Relaxed surfaces of GaSe (Pnnm)

Miller indices refer to the conventional cell with roughly a = 4.9 Å, b = 9.9 Å, c = 3.8 Å. A slab's termination, or an adsorbate's site, needn't be the most stable one. Unless it was free, the lattice is the bulk crystal's, which may come from another functional.

A (100) slab (12 Ga and 12 Se atoms), relaxed in r2SCAN+rVV10 with the first 12 atoms held:
24
Lattice="3.8249 0 0 0 9.9211 0 0 0 30.3828" pbc="T T F"
Ga 1.912 6.112 11.913
Se 1.912 1.565 11.967
Se 0 6.526 13.419
Ga 0 1.151 13.473
Ga 0 8.77 14.411
Se 0 3.395 14.465
Se 1.912 8.356 15.917
Ga 1.912 3.809 15.971
Ga 1.912 6.112 16.91
Se 1.912 1.565 16.964
Se 0 6.526 18.416
Ga 0 1.151 18.47
Se 1.912 1.069 7.102
Ga 0 1.394 8.445
Se 0 3.668 9.411
Ga 0 9.322 9.942
Se 1.912 7.751 10.096
Ga 1.912 3.852 10.934
Ga 0 8.813 19.449
Se 0 2.791 20.286
Ga 1.912 4.362 20.441
Se 1.912 8.628 20.971
Ga 1.912 6.355 21.937
Se 0 6.03 23.281

A (110) slab (12 Ga and 12 Se atoms), relaxed in r2SCAN+rVV10:
24
Lattice="3.8249 0 0 0 11.1085 0 0 0 27.8022" pbc="T T F"
Se 1.912 4.637 6.997
Se 0 7.767 8.242
Ga 0 5.177 8.277
Se 0 1.353 9.289
Ga 1.912 8.574 9.504
Ga 1.912 11.04 9.669
Ga 0 3.778 10.322
Se 1.912 7.113 11.45
Se 1.912 3.717 11.874
Se 0 10.063 12.706
Ga 0 7.544 12.927
Ga 1.912 2.409 13.888
Ga 1.912 11.078 13.915
Ga 0 5.943 14.875
Se 0 3.424 15.096
Se 1.912 9.77 15.928
Se 1.912 6.374 16.353
Ga 0 9.709 17.48
Ga 1.912 2.447 18.133
Ga 1.912 4.913 18.299
Se 0 1.025 18.514
Ga 0 8.309 19.526
Se 0 5.719 19.56
Se 1.912 8.85 20.805

A (010) slab (8 Ga and 8 Se atoms), relaxed in r2SCAN+rVV10:
16
Lattice="3.8249 0 0 0 4.997 0 0 0 31.9525" pbc="T T F"
Se 1.912 3.647 6.364
Ga 0 4.244 7.604
Ga 0 0.385 9.758
Se 1.912 1.938 10.026
Se 0 4.437 11.993
Ga 1.912 2.904 12.304
Ga 1.912 1.968 14.621
Se 0 0.485 15.093
Se 1.912 2.983 16.859
Ga 0 4.466 17.332
Ga 0 0.406 19.649
Se 1.912 1.939 19.96
Se 0 4.437 21.927
Ga 1.912 2.884 22.194
Ga 1.912 1.745 24.348
Se 0 1.149 25.589

A (120) slab (32 Ga and 32 Se atoms), relaxed in r2SCAN+rVV10:
64
Lattice="7.6498 0 0 0 14.0822 0 0 0 25.9859" pbc="T T F"
Se 7.649 13.937 5.753
Se 3.824 0.022 6.027
Ga 7.649 4.441 6.55
Se 1.865 6.461 7.041
Se 5.782 6.461 7.041
Ga 1.755 13.193 7.127
Ga 5.893 13.193 7.127
Se 3.824 9.741 7.297
Se 7.649 9.772 7.284
Ga 3.824 1.705 7.724
Ga 3.824 7.314 8.21
Ga 7.649 7.446 8.226
Ga 1.917 10.994 8.209
Ga 5.731 10.994 8.209
Se 1.676 2.184 8.312
Se 5.971 2.184 8.312
Se 1.91 10.296 10.51
Se 5.738 10.296 10.51
Ga 3.824 6.671 10.574
Ga 7.649 6.713 10.566
Ga 1.906 2.881 10.669
Ga 5.742 2.881 10.669
Se 7.649 13.448 10.835
Se 3.824 13.463 10.814
Se 3.824 4.267 11.213
Se 7.649 4.295 11.219
Ga 1.909 0.687 11.725
Ga 5.739 0.687 11.725
Ga 3.824 11.154 11.799
Ga 7.649 11.162 11.811
Se 1.92 7.382 11.967
Se 5.728 7.382 11.967
Se 1.92 13.898 13.971
Se 5.728 13.898 13.971
Ga 3.824 10.125 14.138
Ga 7.649 10.118 14.127
Ga 1.909 6.51 14.213
Ga 5.739 6.51 14.213
Se 3.824 2.93 14.725
Se 7.649 2.902 14.719
Se 3.824 7.816 15.124
Se 7.649 7.832 15.103
Ga 1.906 4.317 15.269
Ga 5.742 4.317 15.269
Ga 3.824 0.527 15.363
Ga 7.649 0.484 15.371
Se 1.91 10.983 15.428
Se 5.738 10.983 15.428
Se 1.676 5.013 17.626
Se 5.971 5.013 17.626
Ga 1.917 10.285 17.729
Ga 5.731 10.285 17.729
Ga 7.649 13.833 17.712
Ga 3.824 13.966 17.727
Ga 3.824 5.492 18.214
Se 3.824 11.538 18.641
Se 7.649 11.507 18.653
Ga 1.755 8.087 18.811
Ga 5.893 8.087 18.811
Se 1.865 0.736 18.897
Se 5.782 0.736 18.897
Ga 7.649 2.756 19.388
Se 3.824 7.175 19.91
Se 7.649 7.343 20.185
